Hexagonal ScHfN2F from first principles

This crystal was modelled from GaHfN2F (P-6m2; itself a randomly generated crystal) by replacing Ga by Sc.

VASP relaxed the cell in PBE, with PBE PAW potentials (N, F, Sc_sv, Hf_pv), a 520 eV cutoff, Gaussian smearing of 0.1 eV. A copy was also relaxed with the machine-learned potential PET-MAD-S 1.6.

Computing times, on virtual CPUs of a shared server
Method | k-points | One run
PBE (VASP) | 12×12×6 | 4.9 min on 1 CPU
MS2 (VASP) | 12×12×6 | 13 min on 2 CPUs
PET-MAD-S 1.6 | n/a | under 1 s on 1 CPU
One run is the wall time to compute the 5-atom cell from scratch, at fixed geometry with those k-points, plus any analysis of its bands, orbitals and charges, which differs between methods.

A machine-learned potential finds that this structure, once disturbed, distorts and gains at least 436 meV per atom. The density of states is a broadened average over interpolated bands, and can be 20% or more from the value at the Fermi level itself.

data_ScHfN2F
_symmetry_space_group_name_H-M 'P-6m2'
_symmetry_Int_Tables_number 187
_cell_length_a 3.423
_cell_length_b 3.423
_cell_length_c 6.595
_cell_angle_alpha 90
_cell_angle_beta 90
_cell_angle_gamma 120
loop_
_atom_site_label
_atom_site_fract_x
_atom_site_fract_y
_atom_site_fract_z
N1 0 0 0.315
F1 0.3333 0.6667 0
Sc1 0 0 0
Hf1 0.3333 0.6667 0.5

Property | PBE | PET-MAD-S 1.6
Formation energy (eV/atom) | −1.598 | −1.920
Volume per atom (Å³) | 13.38 | 13.04
Density of states at E_F (states/eV per atom) | 0.30 | n/a

It has no band gap in PBE, and the states at the Fermi level are mainly N p and Sc d.

At 0 K, PET-MAD-S 1.6 finds it unstable, with imaginary vibration at the zone centre (down to 123i cm⁻¹).